Relaxed surfaces of In3Ni7N2Pt4Zn2 (P4/mmm)

Miller indices refer to the conventional cell with roughly a = 3.9 Å, c = 15.1 Å. A slab's termination, or an adsorbate's site, needn't be the most stable one. Unless it was free, the lattice is the bulk crystal's, which may come from another functional.

A (001) slab (3 In, 2 N, 7 Ni, 4 Pt and 2 Zn atoms), relaxed in r2SCAN with the first 8 atoms held:
18
Lattice="3.9001 0 0 0 3.9001 0 0 0 27.6501" pbc="T T F"
Ni 1.95 1.95 10.916
In 0 0 10.987
Pt 1.95 0 12.965
Pt 0 1.95 12.965
Zn 0 0 14.773
Zn 1.95 1.95 14.773
Pt 1.95 0 16.581
Pt 0 1.95 16.581
In 0 0 6.998
Ni 1.95 1.95 7.281
Ni 1.95 0 9.08
Ni 0 1.95 9.08
N 1.95 1.95 9.082
In 0 0 18.561
Ni 1.95 1.95 18.616
Ni 1.95 0 20.358
Ni 0 1.95 20.358
N 1.95 1.95 20.472

A (001) slab (3 In, 2 N, 7 Ni, 4 Pt and 2 Zn atoms), relaxed in r2SCAN with the first 9 atoms held:
18
Lattice="3.9001 0 0 0 3.9001 0 0 0 27.7014" pbc="T T F"
Ni 1.95 0 10.973
Ni 0 1.95 10.973
N 1.95 1.95 10.967
Ni 1.95 1.95 12.817
In 0 0 12.889
Pt 1.95 0 14.867
Pt 0 1.95 14.867
Zn 0 0 16.674
Zn 1.95 1.95 16.674
N 1.95 1.95 7.173
Ni 1.95 0 7.276
Ni 0 1.95 7.276
In 0 0 9.045
Ni 1.95 1.95 9.08
Pt 1.95 0 18.491
Pt 0 1.95 18.491
Ni 1.95 1.95 20.229
In 0 0 20.575

A (114) slab (15 In, 10 N, 35 Ni, 20 Pt and 10 Zn atoms), relaxed in r2SCAN:
90
Lattice="5.5156 0 0 0 18.7857 0 0 0 25.5072" pbc="T T F"
N 0 18.572 7.777
In 2.758 10.942 7.902
Zn 2.758 6.227 8.101
Zn 0 6.3 8.055
In 0 15.403 8.102
In 2.758 1.671 8.192
Ni 0 1.454 8.32
Pt 1.341 4.023 8.323
Pt 4.175 4.023 8.323
Pt 1.389 8.548 8.258
Pt 4.127 8.548 8.258
Ni 1.493 17.974 8.43
Ni 4.022 17.974 8.43
Ni 0 10.81 8.453
Ni 1.434 13.164 8.544
Ni 4.082 13.164 8.544
Ni 2.758 15.457 8.561
N 0 12.374 9.404
N 2.758 17.056 9.472
Zn 2.758 4.513 10.436
Pt 1.381 6.775 10.369
Pt 4.134 6.775 10.369
Zn 0 4.522 10.471
In 0 9.183 10.524
Ni 2.758 9.292 10.482
Pt 1.382 2.224 10.58
Pt 4.133 2.224 10.58
Ni 1.364 11.562 10.58
Ni 4.152 11.562 10.58
Ni 0 13.892 10.631
In 2.758 13.927 10.612
Ni 1.353 16.31 10.603
Ni 4.163 16.31 10.603
In 0 18.631 10.636
Ni 2.758 18.579 10.621
N 2.758 10.757 11.607
N 0 15.463 11.664
Pt 1.384 5.171 12.619
Pt 4.131 5.171 12.619
In 2.758 7.594 12.638
Ni 0 7.657 12.727
Ni 1.376 9.96 12.71
Ni 4.139 9.96 12.71
Zn 0 2.915 12.754
Zn 2.758 2.915 12.754
In 0 12.308 12.754
Ni 2.758 12.308 12.754
Ni 1.376 14.656 12.797
Ni 4.139 14.656 12.797
Ni 0 16.959 12.78
Pt 1.384 0.66 12.888
Pt 4.131 0.66 12.888
In 2.758 17.022 12.869
N 0 9.153 13.843
N 2.758 13.859 13.9
Pt 1.382 3.607 14.927
Pt 4.133 3.607 14.927
In 0 5.985 14.871
Ni 2.758 6.037 14.886
Ni 1.353 8.306 14.904
Ni 4.163 8.306 14.904
Ni 0 10.724 14.876
In 2.758 10.689 14.896
Ni 1.364 13.054 14.927
Ni 4.152 13.054 14.927
Zn 0 1.309 15.036
Ni 2.758 15.324 15.026
In 0 15.434 14.983
Zn 2.758 1.317 15.071
Pt 1.381 17.841 15.138
Pt 4.134 17.841 15.138
N 2.758 7.56 16.035
N 0 12.242 16.103
Ni 2.758 9.159 16.947
Ni 1.434 11.452 16.963
Ni 4.082 11.452 16.963
Ni 1.493 6.642 17.078
Ni 4.022 6.642 17.078
Ni 0 13.806 17.055
Pt 1.341 1.807 17.184
Pt 4.175 1.807 17.184
Ni 0 4.376 17.187
Pt 1.389 16.068 17.25
Pt 4.127 16.068 17.25
In 2.758 4.159 17.315
In 0 9.213 17.405
Zn 2.758 18.389 17.406
Zn 0 18.317 17.452
In 2.758 13.674 17.605
N 0 6.044 17.73

A (100) slab (9 In, 6 N, 21 Ni, 12 Pt and 6 Zn atoms), relaxed in r2SCAN with the first 18 atoms held:
54
Lattice="3.9001 0 0 0 15.2058 0 0 0 24.0903" pbc="T T F"
In 0 0 11.07
Ni 1.95 1.901 11.07
In 0 3.817 11.07
Pt 1.95 5.795 11.07
Zn 0 7.603 11.07
Pt 1.95 9.411 11.07
In 0 11.389 11.07
Ni 1.95 13.304 11.07
Ni 1.95 0 13.02
Ni 0 1.901 13.02
N 1.95 1.896 13.02
Ni 1.95 3.746 13.02
Pt 0 5.795 13.02
Zn 1.95 7.603 13.02
Pt 0 9.411 13.02
Ni 1.95 11.46 13.02
Ni 0 13.304 13.02
N 1.95 13.31 13.02
In 0 0 6.991
In 0 3.785 7.016
Zn 0 7.603 7.008
In 0 11.421 7.016
Pt 1.95 5.759 7.204
Pt 1.95 9.447 7.204
Ni 1.95 1.817 7.364
Ni 1.95 13.388 7.364
Ni 1.95 3.766 9.091
Pt 0 5.801 9.095
Zn 1.95 7.603 9.083
Pt 0 9.405 9.095
Ni 1.95 11.44 9.091
Ni 0 1.93 9.156
N 1.95 1.901 9.177
Ni 0 13.276 9.156
N 1.95 13.305 9.177
Ni 1.95 0 9.253
In 0 0 14.929
Ni 1.95 1.877 14.932
Ni 1.95 13.329 14.932
In 0 3.835 14.98
Pt 1.95 5.82 15.017
Pt 1.95 9.385 15.017
In 0 11.371 14.98
Zn 0 7.603 15.051
Ni 1.95 0 16.724
Ni 0 1.867 16.764
Ni 1.95 3.699 16.758
Ni 1.95 11.507 16.758
Ni 0 13.339 16.764
N 1.95 1.876 16.866
Pt 0 5.789 16.932
Pt 0 9.416 16.932
N 1.95 13.33 16.866
Zn 1.95 7.603 17.108

A (113) slab (15 In, 10 N, 35 Ni, 20 Pt and 10 Zn atoms), relaxed in r2SCAN with the first 36 atoms held:
90
Lattice="5.5156 0 0 2.7578 17.3108 0 0 0 26.1497" pbc="T T F"
Zn 2.758 5.36 10.804
Zn 5.516 5.36 10.804
N 2.758 11.692 11.109
Pt 1.379 3.113 11.151
Pt 4.137 3.113 11.151
Ni 2.758 0.654 11.383
In 5.516 0.717 11.417
Ni 4.137 15.686 11.712
Ni 6.894 15.686 11.712
Ni 2.758 13.357 12.015
In 5.516 13.357 12.015
Ni 4.137 11.027 12.317
Ni 6.894 11.027 12.317
In 2.758 8.686 12.613
Ni 5.516 8.748 12.647
Pt 1.379 6.289 12.879
Pt 4.137 6.289 12.879
N 2.758 15.022 12.921
Zn 2.758 4.042 13.226
Zn 5.516 4.042 13.226
N 5.516 10.374 13.531
Pt 1.379 1.795 13.573
Pt 4.137 1.795 13.573
Ni 2.758 16.647 13.805
In 5.516 16.71 13.839
Ni 4.137 14.368 14.135
Ni 6.894 14.368 14.135
In 2.758 12.039 14.437
Ni 5.516 12.039 14.437
Ni 4.137 9.709 14.74
Ni 6.894 9.709 14.74
In 5.516 7.368 15.035
Ni 2.758 7.43 15.07
Pt 1.379 4.971 15.301
Pt 4.137 4.971 15.301
N 5.516 13.704 15.343
In 5.516 15.719 7.11
In 2.758 11.342 7.393
Ni 2.758 15.994 7.55
Ni 4.068 13.617 7.78
Ni 6.963 13.617 7.78
Ni 5.516 11.292 7.963
Pt 4.128 9.043 8.092
Pt 6.903 9.043 8.092
Zn 2.758 6.747 8.237
Zn 5.516 6.808 8.175
N 5.516 0.31 8.308
Pt 1.341 4.605 8.73
Pt 4.174 4.605 8.73
N 5.516 12.961 8.718
In 2.758 2.265 8.835
Ni 5.516 1.981 8.97
Ni 4.249 17.176 9.247
Ni 6.782 17.176 9.247
In 2.758 14.673 9.701
Ni 5.516 14.617 9.756
Ni 4.167 12.289 9.987
Ni 6.864 12.289 9.987
Ni 2.758 10.06 10.218
In 5.516 9.963 10.256
Pt 1.385 7.579 10.434
Pt 4.131 7.579 10.434
N 5.516 16.353 10.477
Zn 5.516 2.713 15.649
Zn 2.758 2.735 15.68
Pt 1.387 0.519 16.013
Pt 4.128 0.519 16.013
N 2.758 9.07 15.982
Ni 5.516 15.339 16.241
In 2.758 15.462 16.188
Ni 4.059 13.134 16.378
Ni 6.972 13.134 16.378
Ni 2.758 10.757 16.803
Ni 1.494 8.214 17.115
Ni 4.022 8.214 17.115
In 5.516 10.502 17.119
Ni 5.516 5.975 17.474
In 2.758 5.824 17.612
Pt 1.341 3.493 17.736
Pt 4.174 3.493 17.736
N 2.758 12.484 17.699
N 5.516 7.687 17.864
Zn 2.758 1.371 18.235
Zn 5.516 1.316 18.291
Pt 4.143 16.413 18.361
Pt 6.888 16.413 18.361
Ni 2.758 14.19 18.471
Ni 4.244 12.093 18.625
Ni 6.787 12.093 18.625
In 5.516 14.221 19.193
